Relaxed structures from a DFT study of these cases:
- diethyl disulfide adsorbed on bare W(110)
- the reaction Et2S2 → C2H5S* + C2H5S* (Et2S2 = diethyl disulfide) on bare W(110)

They can include metastable forms and reference structures, such as a clean host or a free molecule. Learned potentials proposed many of the starting structures, and made any amorphous part.

A slab (C4H10S2W64), relaxed in r2SCAN+rVV10 with the first 32 atoms held:
80
Lattice="10.9511 0 0 -3.6504 10.3248 0 0 0 27.5" pbc="T T F"
W 0.913 1.291 6
W 3.65 1.291 6
W 6.388 1.291 6
W 9.126 1.291 6
W 0 3.872 6
W 2.738 3.872 6
W 5.476 3.872 6
W 8.213 3.872 6
W -0.913 6.453 6
W 1.825 6.453 6
W 4.563 6.453 6
W 7.301 6.453 6
W -1.825 9.034 6
W 0.913 9.034 6
W 3.65 9.034 6
W 6.388 9.034 6
W 0 0 8.235
W 2.738 0 8.235
W 5.476 0 8.235
W 8.213 0 8.235
W -0.913 2.581 8.235
W 1.825 2.581 8.235
W 4.563 2.581 8.235
W 7.301 2.581 8.235
W -1.825 5.162 8.235
W 0.913 5.162 8.235
W 3.65 5.162 8.235
W 6.388 5.162 8.235
W -2.738 7.744 8.235
W 0 7.744 8.235
W 2.738 7.744 8.235
W 5.476 7.744 8.235
W 0.906 1.288 10.476
W 3.646 1.289 10.483
W 6.381 1.299 10.486
W 9.122 1.295 10.481
W 0 3.871 10.473
W 2.725 3.865 10.463
W 5.476 3.871 10.499
W 8.226 3.878 10.46
W 1.829 6.448 10.481
W 4.569 6.444 10.486
W -0.906 6.456 10.477
W 7.305 6.455 10.481
W -1.825 9.034 10.482
W 0.914 9.037 10.476
W 3.65 9.035 10.472
W 6.387 9.031 10.475
W 2.711 0.002 12.633
W 1.814 2.586 12.635
W 10.036 2.577 12.641
W -1.814 5.157 12.634
W 0.918 5.168 12.642
W -2.713 7.74 12.633
W -0.004 7.748 12.645
W 2.704 7.765 12.609
W -3.645 10.322 12.644
W 4.597 10.302 12.61
W 4.497 2.581 12.664
W 7.334 2.568 12.703
W 3.621 5.178 12.709
W 6.455 5.159 12.662
W 5.469 7.757 12.678
W 1.828 10.308 12.681
S 5.858 2.124 14.6
S 5.107 5.602 14.608
H 5.158 8.151 14.746
H 2.022 9.904 14.772
C 5.833 0.465 15.446
C 5.2 7.264 15.44
H 7.977 0.242 15.518
H 7.332 7.194 15.729
H 4.259 7.335 15.99
H 4.948 0.501 16.084
C 7.121 0.25 16.205
C 6.426 7.359 16.318
H 3.445 9.62 16.735
H 6.49 8.354 16.765
H 7.284 1.05 16.929
H 6.393 6.616 17.115

A slab (C4H10S2W64), relaxed in r2SCAN+rVV10 with the first 32 atoms held:
80
Lattice="10.9511 0 0 -3.6504 10.3248 0 0 0 27.5" pbc="T T F"
W 0.913 1.291 6
W 3.65 1.291 6
W 6.388 1.291 6
W 9.126 1.291 6
W 0 3.872 6
W 2.738 3.872 6
W 5.476 3.872 6
W 8.213 3.872 6
W -0.913 6.453 6
W 1.825 6.453 6
W 4.563 6.453 6
W 7.301 6.453 6
W -1.825 9.034 6
W 0.913 9.034 6
W 3.65 9.034 6
W 6.388 9.034 6
W 0 0 8.235
W 2.738 0 8.235
W 5.476 0 8.235
W 8.213 0 8.235
W -0.913 2.581 8.235
W 1.825 2.581 8.235
W 4.563 2.581 8.235
W 7.301 2.581 8.235
W -1.825 5.162 8.235
W 0.913 5.162 8.235
W 3.65 5.162 8.235
W 6.388 5.162 8.235
W -2.738 7.744 8.235
W 0 7.744 8.235
W 2.738 7.744 8.235
W 5.476 7.744 8.235
W 0.919 1.308 10.461
W 3.659 1.288 10.478
W 6.4 1.287 10.483
W 9.149 1.3 10.465
W -0.001 3.876 10.479
W 2.739 3.867 10.479
W 5.475 3.867 10.471
W 8.214 3.877 10.471
W 1.818 6.435 10.46
W 4.539 6.443 10.463
W -0.92 6.456 10.478
W 7.289 6.457 10.482
W -1.83 9.044 10.477
W 0.917 9.024 10.477
W 3.652 9.028 10.496
W 6.386 9.041 10.496
W 1.821 2.58 12.633
W 4.567 2.582 12.643
W 7.298 2.593 12.634
W 10.036 2.574 12.635
W 0.918 5.164 12.633
W 3.653 5.172 12.634
W 6.391 5.152 12.633
W 9.123 5.16 12.642
W -0.011 7.752 12.629
W -0.902 10.317 12.627
W 5.427 0.027 12.686
W 10.94 0.023 12.693
W 8.199 0.051 12.694
W -2.691 7.715 12.686
W 2.75 7.721 12.693
W 5.49 7.692 12.692
S 6.884 8.676 14.428
S 3.147 9.383 14.43
H 7.869 6.268 15.925
H 0.527 9.572 15.884
H 1.243 7.985 16.188
C 7.284 8.324 16.208
C 2.656 9.616 16.207
H 6.148 6.487 16.254
H -2.652 8.702 16.337
H 6.363 0.37 16.364
C 7.148 6.849 16.503
C 1.284 9.042 16.465
H 6.59 8.942 16.78
H 3.438 9.118 16.784
H 1.041 9.131 17.526
H 7.326 6.669 17.566

A slab (C4H10S2W64), relaxed in r2SCAN+rVV10 with the first 32 atoms held:
80
Lattice="10.9511 0 0 -3.6504 10.3248 0 0 0 27.5" pbc="T T F"
W 0.913 1.291 6
W 3.65 1.291 6
W 6.388 1.291 6
W 9.126 1.291 6
W 0 3.872 6
W 2.738 3.872 6
W 5.476 3.872 6
W 8.213 3.872 6
W -0.913 6.453 6
W 1.825 6.453 6
W 4.563 6.453 6
W 7.301 6.453 6
W -1.825 9.034 6
W 0.913 9.034 6
W 3.65 9.034 6
W 6.388 9.034 6
W 0 0 8.235
W 2.738 0 8.235
W 5.476 0 8.235
W 8.213 0 8.235
W -0.913 2.581 8.235
W 1.825 2.581 8.235
W 4.563 2.581 8.235
W 7.301 2.581 8.235
W -1.825 5.162 8.235
W 0.913 5.162 8.235
W 3.65 5.162 8.235
W 6.388 5.162 8.235
W -2.738 7.744 8.235
W 0 7.744 8.235
W 2.738 7.744 8.235
W 5.476 7.744 8.235
W 0.908 1.291 10.479
W 3.636 1.279 10.461
W 6.377 1.292 10.476
W 9.121 1.297 10.476
W 2.737 3.847 10.465
W -0.005 3.869 10.471
W 5.47 3.872 10.497
W 8.206 3.882 10.483
W 1.832 6.444 10.482
W -0.908 6.455 10.471
W 4.569 6.453 10.495
W 7.301 6.477 10.467
W -1.821 9.034 10.479
W 0.918 9.028 10.479
W 3.661 9.032 10.477
W 6.404 9.047 10.458
W 2.737 0.005 12.633
W 8.204 0.007 12.626
W -0.913 2.584 12.643
W 1.832 2.586 12.634
W -1.814 5.164 12.634
W 0.899 5.161 12.633
W -0.001 7.739 12.643
W 8.207 7.738 12.635
W 1.837 10.318 12.628
W 7.301 10.318 12.632
W 7.343 2.545 12.682
W 4.539 2.583 12.695
W 3.597 5.158 12.687
W 6.44 5.164 12.701
W 5.503 7.742 12.688
W 2.694 7.778 12.689
S 5.978 3.497 14.439
S 4.073 6.818 14.422
H 7.266 1.138 15.827
H 5.519 1.102 16.089
C 6.393 3.072 16.202
C 3.775 7.226 16.205
H 3.481 8.277 16.197
C 6.451 1.577 16.405
H 7.346 3.571 16.383
H 2.923 6.61 16.497
H 5.858 7.564 16.647
H 5.609 3.543 16.797
H 5.312 5.917 16.977
C 5.023 6.968 17.019
H 6.609 1.357 17.464
H 4.847 7.234 18.063

A slab (C4H10S2W64), relaxed in r2SCAN+rVV10 with the first 32 atoms held:
80
Lattice="10.9511 0 0 -3.6504 10.3248 0 0 0 27.5" pbc="T T F"
W 0.913 1.291 6
W 3.65 1.291 6
W 6.388 1.291 6
W 9.126 1.291 6
W 0 3.872 6
W 2.738 3.872 6
W 5.476 3.872 6
W 8.213 3.872 6
W -0.913 6.453 6
W 1.825 6.453 6
W 4.563 6.453 6
W 7.301 6.453 6
W -1.825 9.034 6
W 0.913 9.034 6
W 3.65 9.034 6
W 6.388 9.034 6
W 0 0 8.235
W 2.738 0 8.235
W 5.476 0 8.235
W 8.213 0 8.235
W -0.913 2.581 8.235
W 1.825 2.581 8.235
W 4.563 2.581 8.235
W 7.301 2.581 8.235
W -1.825 5.162 8.235
W 0.913 5.162 8.235
W 3.65 5.162 8.235
W 6.388 5.162 8.235
W -2.738 7.744 8.235
W 0 7.744 8.235
W 2.738 7.744 8.235
W 5.476 7.744 8.235
W 0.904 1.294 10.488
W 3.644 1.291 10.482
W 6.384 1.292 10.471
W 9.117 1.275 10.455
W -0.009 3.874 10.483
W 2.714 3.863 10.462
W 5.465 3.876 10.477
W 8.212 3.869 10.486
W -0.903 6.448 10.477
W 1.849 6.461 10.462
W 4.571 6.451 10.483
W 7.302 6.455 10.486
W -1.821 9.033 10.471
W 0.919 9.033 10.482
W 3.66 9.031 10.488
W 6.398 9.05 10.455
W 2.728 0 12.643
W 8.214 0.003 12.634
W 1.863 2.554 12.65
W 4.568 2.577 12.635
W 7.279 2.586 12.631
W -2.717 7.739 12.631
W -0.005 7.746 12.634
W 2.699 7.77 12.649
W 1.836 10.323 12.644
W 7.299 10.322 12.634
W 10.029 2.538 12.679
W 3.619 5.144 12.674
W 6.428 5.132 12.697
W 0.942 5.179 12.676
W 9.085 5.193 12.698
W 5.486 7.787 12.679
S -0.428 4.174 14.394
S 4.985 6.15 14.393
H 6.058 3.851 15.962
H -1.497 6.454 15.982
H 4.313 3.927 16.21
C -0.734 4.448 16.203
C 5.289 5.852 16.199
H 0.243 6.372 16.262
H 9.249 3.975 16.382
H 6.256 6.321 16.388
C 5.266 4.373 16.503
C -0.716 5.922 16.53
H 0.047 3.885 16.714
H 4.505 6.409 16.715
H 5.407 4.214 17.575
H -0.878 6.063 17.601

A slab (C4H10S2W64), relaxed in r2SCAN+rVV10 with the first 32 atoms held:
80
Lattice="10.9511 0 0 -3.6504 10.3248 0 0 0 27.5" pbc="T T F"
W 0.913 1.291 6
W 3.65 1.291 6
W 6.388 1.291 6
W 9.126 1.291 6
W 0 3.872 6
W 2.738 3.872 6
W 5.476 3.872 6
W 8.213 3.872 6
W -0.913 6.453 6
W 1.825 6.453 6
W 4.563 6.453 6
W 7.301 6.453 6
W -1.825 9.034 6
W 0.913 9.034 6
W 3.65 9.034 6
W 6.388 9.034 6
W 0 0 8.235
W 2.738 0 8.235
W 5.476 0 8.235
W 8.213 0 8.235
W -0.913 2.581 8.235
W 1.825 2.581 8.235
W 4.563 2.581 8.235
W 7.301 2.581 8.235
W -1.825 5.162 8.235
W 0.913 5.162 8.235
W 3.65 5.162 8.235
W 6.388 5.162 8.235
W -2.738 7.744 8.235
W 0 7.744 8.235
W 2.738 7.744 8.235
W 5.476 7.744 8.235
W 0.92 1.286 10.485
W 3.638 1.298 10.491
W 6.38 1.294 10.481
W 9.124 1.297 10.475
W 0.01 3.869 10.48
W 2.739 3.884 10.463
W 5.487 3.868 10.489
W 8.227 3.877 10.461
W 7.299 6.448 10.485
W -0.906 6.454 10.478
W 1.824 6.455 10.476
W 4.565 6.455 10.474
W -1.825 9.023 10.476
W 0.908 9.038 10.48
W 3.648 9.037 10.474
W 6.39 9.035 10.477
W 10.013 2.586 12.629
W 9.122 5.149 12.637
W 0.909 5.152 12.64
W 3.648 5.164 12.628
W 6.382 5.181 12.632
W -0.009 7.737 12.64
W 2.737 7.742 12.624
W 5.47 7.738 12.645
W 8.221 7.717 12.634
W 4.593 10.304 12.616
W 7.282 10.313 12.648
W 1.796 2.594 12.716
W 4.533 2.614 12.661
W 7.333 2.563 12.702
W -0.911 10.285 12.683
W 1.829 10.314 12.667
S 5.866 2.2 14.631
S 2.094 1.16 14.692
H 2.012 9.975 14.746
H 10.757 0.167 14.876
C 5.843 0.524 15.434
H 7.984 0.281 15.473
C 0.555 0.615 15.569
H -0.412 2.542 15.614
H 4.967 0.545 16.084
C 7.137 0.267 16.17
H -2.772 10.128 16.226
C -0.084 1.764 16.312
H 3.464 9.612 16.652
H 7.308 1.035 16.926
H 9.996 1.42 16.873
H 0.625 2.217 17.008

A slab (C4H10S2W64), relaxed in r2SCAN+rVV10 with the first 32 atoms held:
80
Lattice="10.9511 0 0 -3.6504 10.3248 0 0 0 27.5" pbc="T T F"
W 0.913 1.291 6
W 3.65 1.291 6
W 6.388 1.291 6
W 9.126 1.291 6
W 0 3.872 6
W 2.738 3.872 6
W 5.476 3.872 6
W 8.213 3.872 6
W -0.913 6.453 6
W 1.825 6.453 6
W 4.563 6.453 6
W 7.301 6.453 6
W -1.825 9.034 6
W 0.913 9.034 6
W 3.65 9.034 6
W 6.388 9.034 6
W 0 0 8.235
W 2.738 0 8.235
W 5.476 0 8.235
W 8.213 0 8.235
W -0.913 2.581 8.235
W 1.825 2.581 8.235
W 4.563 2.581 8.235
W 7.301 2.581 8.235
W -1.825 5.162 8.235
W 0.913 5.162 8.235
W 3.65 5.162 8.235
W 6.388 5.162 8.235
W -2.738 7.744 8.235
W 0 7.744 8.235
W 2.738 7.744 8.235
W 5.476 7.744 8.235
W 0.904 1.294 10.481
W 3.649 1.296 10.475
W 6.396 1.286 10.486
W 9.114 1.297 10.492
W 0.012 3.868 10.489
W 2.751 3.877 10.461
W 5.486 3.869 10.48
W 8.215 3.884 10.462
W 1.823 6.448 10.485
W -0.911 6.455 10.474
W 4.569 6.455 10.478
W 7.3 6.455 10.476
W -1.828 9.037 10.475
W 0.915 9.034 10.477
W 3.651 9.023 10.476
W 6.383 9.039 10.48
W 4.538 2.586 12.63
W 3.646 5.149 12.637
W 0.906 5.179 12.633
W 6.384 5.153 12.64
W 9.123 5.163 12.628
W -2.737 7.741 12.623
W -0.006 7.737 12.646
W 2.745 7.716 12.634
W 5.467 7.737 12.639
W -0.88 10.303 12.614
W 1.807 10.312 12.648
W 1.859 2.564 12.701
W 7.271 2.595 12.716
W 10.006 2.614 12.66
W -3.648 10.315 12.672
W 4.565 10.285 12.684
S 0.389 2.169 14.62
S 7.571 1.164 14.693
H -3.444 9.934 14.727
H 5.293 0.152 14.886
C 0.366 0.488 15.417
H 2.509 0.275 15.484
C 6.033 0.622 15.574
H 5.042 2.539 15.581
H 10.431 0.501 16.054
C 1.653 0.242 16.169
H 2.711 10.152 16.247
C 5.38 1.779 16.294
H -2.013 9.581 16.64
H 1.802 1.004 16.936
H 4.513 1.436 16.862
H 6.083 2.254 16.981

A slab (C4H10S2W64), relaxed in r2SCAN+rVV10 with the first 32 atoms held:
80
Lattice="10.9511 0 0 -3.6504 10.3248 0 0 0 27.5" pbc="T T F"
W 0.913 1.291 6
W 3.65 1.291 6
W 6.388 1.291 6
W 9.126 1.291 6
W 0 3.872 6
W 2.738 3.872 6
W 5.476 3.872 6
W 8.213 3.872 6
W -0.913 6.453 6
W 1.825 6.453 6
W 4.563 6.453 6
W 7.301 6.453 6
W -1.825 9.034 6
W 0.913 9.034 6
W 3.65 9.034 6
W 6.388 9.034 6
W 0 0 8.235
W 2.738 0 8.235
W 5.476 0 8.235
W 8.213 0 8.235
W -0.913 2.581 8.235
W 1.825 2.581 8.235
W 4.563 2.581 8.235
W 7.301 2.581 8.235
W -1.825 5.162 8.235
W 0.913 5.162 8.235
W 3.65 5.162 8.235
W 6.388 5.162 8.235
W -2.738 7.744 8.235
W 0 7.744 8.235
W 2.738 7.744 8.235
W 5.476 7.744 8.235
W 0.916 1.289 10.482
W 3.661 1.287 10.483
W 6.399 1.288 10.477
W 9.134 1.312 10.452
W -0.005 3.875 10.474
W 2.73 3.865 10.475
W 5.469 3.881 10.484
W 8.204 3.884 10.483
W 1.815 6.436 10.456
W 4.565 6.447 10.495
W -0.915 6.454 10.475
W 7.307 6.462 10.468
W -1.821 9.038 10.475
W 0.92 9.027 10.485
W 3.654 9.03 10.476
W 6.383 9.045 10.485
W 5.443 0.022 12.648
W 1.802 2.58 12.63
W 4.573 2.557 12.646
W 7.318 2.566 12.626
W 10.034 2.579 12.636
W 0.907 5.156 12.629
W 9.114 5.159 12.643
W -0.002 7.737 12.641
W 8.212 7.74 12.637
W -3.638 10.32 12.635
W -0.915 10.313 12.646
W 8.22 0.041 12.677
W 3.609 5.16 12.683
W 6.403 5.152 12.732
W 2.707 7.727 12.668
W 5.523 7.746 12.659
S 4.09 8.734 14.39
S 4.941 4.94 14.7
H 4.963 2.446 14.838
C 4.875 3.296 15.557
H 2.733 3.269 15.772
H 6.638 8.591 15.95
H 5.797 3.238 16.142
C 4.495 8.566 16.194
H 5.918 10.19 16.172
C 3.625 3.162 16.394
H 4.423 7.495 16.39
C 5.861 9.143 16.481
H 3.69 9.093 16.708
H 3.594 2.177 16.867
H 3.593 3.924 17.175
H 6.064 9.088 17.553

A slab (C4H10S2W64), relaxed in r2SCAN+rVV10 with the first 32 atoms held:
80
Lattice="10.9511 0 0 -3.6504 10.3248 0 0 0 27.5" pbc="T T F"
W 0.913 1.291 6
W 3.65 1.291 6
W 6.388 1.291 6
W 9.126 1.291 6
W 0 3.872 6
W 2.738 3.872 6
W 5.476 3.872 6
W 8.213 3.872 6
W -0.913 6.453 6
W 1.825 6.453 6
W 4.563 6.453 6
W 7.301 6.453 6
W -1.825 9.034 6
W 0.913 9.034 6
W 3.65 9.034 6
W 6.388 9.034 6
W 0 0 8.235
W 2.738 0 8.235
W 5.476 0 8.235
W 8.213 0 8.235
W -0.913 2.581 8.235
W 1.825 2.581 8.235
W 4.563 2.581 8.235
W 7.301 2.581 8.235
W -1.825 5.162 8.235
W 0.913 5.162 8.235
W 3.65 5.162 8.235
W 6.388 5.162 8.235
W -2.738 7.744 8.235
W 0 7.744 8.235
W 2.738 7.744 8.235
W 5.476 7.744 8.235
W 0.911 1.293 10.474
W 3.651 1.295 10.482
W 6.386 1.284 10.481
W 9.128 1.288 10.472
W -0.008 3.874 10.483
W 2.735 3.873 10.475
W 5.471 3.873 10.478
W 8.21 3.859 10.465
W 7.307 6.445 10.492
W -0.919 6.456 10.49
W 1.826 6.451 10.471
W 4.567 6.454 10.473
W -1.825 9.045 10.475
W 0.916 9.032 10.48
W 3.653 9.032 10.477
W 6.393 9.032 10.48
W -0.001 0.009 12.645
W 2.732 0.016 12.634
W -0.909 2.581 12.644
W 1.824 2.582 12.645
W 4.562 2.576 12.635
W 7.309 2.564 12.62
W 0.944 5.15 12.642
W 3.643 5.164 12.635
W 6.365 5.162 12.646
W 2.746 7.74 12.638
W 5.471 7.749 12.645
W 0.032 7.758 12.629
W 1.826 10.322 12.644
W 4.566 10.323 12.642
W -1.786 5.138 12.709
W 8.183 7.793 12.7
H 7.064 4.784 14.635
S -1.946 6.592 14.6
H 0.1 7.757 15.066
H 0.605 5.328 15.535
H 5.584 5.218 15.587
C 6.631 4.925 15.683
C -0.566 7.133 15.689
H 6.199 2.823 15.846
H 7.853 3.262 16.318
C 0.17 5.972 16.307
C 6.808 3.576 16.357
S 7.576 6.261 16.392
H -1.034 7.797 16.42
H -0.501 5.37 16.922
H 0.984 6.346 16.93
H 6.498 3.622 17.402

A slab (C4H10S2W64), relaxed in r2SCAN+rVV10 with the first 32 atoms held:
80
Lattice="10.9511 0 0 -3.6504 10.3248 0 0 0 27.5" pbc="T T F"
W 0.913 1.291 6
W 3.65 1.291 6
W 6.388 1.291 6
W 9.126 1.291 6
W 0 3.872 6
W 2.738 3.872 6
W 5.476 3.872 6
W 8.213 3.872 6
W -0.913 6.453 6
W 1.825 6.453 6
W 4.563 6.453 6
W 7.301 6.453 6
W -1.825 9.034 6
W 0.913 9.034 6
W 3.65 9.034 6
W 6.388 9.034 6
W 0 0 8.235
W 2.738 0 8.235
W 5.476 0 8.235
W 8.213 0 8.235
W -0.913 2.581 8.235
W 1.825 2.581 8.235
W 4.563 2.581 8.235
W 7.301 2.581 8.235
W -1.825 5.162 8.235
W 0.913 5.162 8.235
W 3.65 5.162 8.235
W 6.388 5.162 8.235
W -2.738 7.744 8.235
W 0 7.744 8.235
W 2.738 7.744 8.235
W 5.476 7.744 8.235
W 0.915 1.285 10.479
W 3.646 1.288 10.478
W 6.389 1.293 10.469
W 9.124 1.298 10.48
W 0.001 3.868 10.49
W 2.711 3.864 10.462
W 5.464 3.873 10.475
W 8.206 3.88 10.475
W -0.906 6.45 10.475
W 1.831 6.464 10.472
W 4.566 6.451 10.484
W 7.294 6.461 10.483
W -1.816 9.032 10.474
W 0.921 9.03 10.478
W 3.663 9.037 10.492
W 6.396 9.053 10.456
W 5.478 0 12.641
W 8.208 0 12.647
W 4.567 2.582 12.625
W 7.283 2.592 12.629
W 10.009 2.574 12.649
W 3.638 5.156 12.636
W 9.094 5.184 12.638
W -2.728 7.743 12.633
W -0.001 7.728 12.643
W -0.918 10.323 12.64
W 7.303 10.307 12.62
W 1.846 2.55 12.689
W 6.416 5.139 12.695
W 0.881 5.179 12.708
W 2.692 7.77 12.66
W 5.482 7.792 12.681
S 4.956 6.155 14.391
S 1.169 3.751 14.693
H 9.842 2.7 14.846
C -0.385 3.193 15.538
H -1.369 5.114 15.523
H 5.923 3.834 15.986
H -0.061 2.405 16.222
H 4.175 3.978 16.202
C -1.077 4.337 16.24
C 5.226 5.864 16.202
H 6.207 6.297 16.406
C 5.141 4.387 16.509
H 8.971 3.985 16.744
H 4.454 6.451 16.702
H -0.417 4.797 16.978
H 5.257 4.228 17.584

A slab (C4H10S2W64), relaxed in r2SCAN+rVV10 with the first 32 atoms held:
80
Lattice="10.9511 0 0 -3.6504 10.3248 0 0 0 27.5" pbc="T T F"
W 0.913 1.291 6
W 3.65 1.291 6
W 6.388 1.291 6
W 9.126 1.291 6
W 0 3.872 6
W 2.738 3.872 6
W 5.475 3.872 6
W 8.213 3.872 6
W -0.913 6.453 6
W 1.825 6.453 6
W 4.563 6.453 6
W 7.301 6.453 6
W -1.825 9.034 6
W 0.913 9.034 6
W 3.65 9.034 6
W 6.388 9.034 6
W 0 0 8.235
W 2.738 0 8.235
W 5.476 0 8.235
W 8.213 0 8.235
W -0.913 2.581 8.235
W 1.825 2.581 8.235
W 4.563 2.581 8.235
W 7.301 2.581 8.235
W -1.825 5.162 8.235
W 0.913 5.162 8.235
W 3.65 5.162 8.235
W 6.388 5.162 8.235
W -2.738 7.744 8.235
W 0 7.744 8.235
W 2.738 7.744 8.235
W 5.475 7.744 8.235
W 0.914 1.291 10.478
W 3.649 1.293 10.482
W 6.388 1.29 10.476
W 9.126 1.29 10.475
W 0.002 3.872 10.476
W 2.739 3.87 10.48
W 5.475 3.872 10.477
W 8.213 3.872 10.475
W -0.914 6.453 10.478
W 1.825 6.454 10.478
W 4.561 6.452 10.48
W 7.299 6.452 10.481
W -1.824 9.034 10.48
W 0.913 9.035 10.478
W 3.651 9.034 10.479
W 6.389 9.035 10.482
W 4.572 2.584 12.649
W 7.308 2.582 12.634
W 10.029 2.579 12.627
W -1.822 5.162 12.643
W 0.909 5.171 12.631
W 3.65 5.17 12.642
W 6.391 5.167 12.634
W -2.737 7.742 12.645
W -0.002 7.744 12.644
W 2.738 7.747 12.643
W 5.476 7.744 12.648
W -0.913 10.315 12.637
W 1.826 10.32 12.635
W 4.562 10.323 12.641
W 7.297 10.321 12.639
W 1.818 2.575 12.66
H 2.079 2.431 14.93
H 4.754 2.445 15.095
H 7.248 2.434 15.467
H 0.623 3.306 15.501
C 1.468 2.694 15.83
H 5.318 4.005 15.752
H 0.415 0.827 15.858
C 5.219 2.941 15.974
C 6.548 2.29 16.3
H 6.442 1.215 16.457
C 1.025 1.433 16.535
H 1.886 0.838 16.843
S 2.471 3.848 16.811
H 6.996 2.738 17.188
H 0.433 1.674 17.419
S 4.078 2.745 17.378
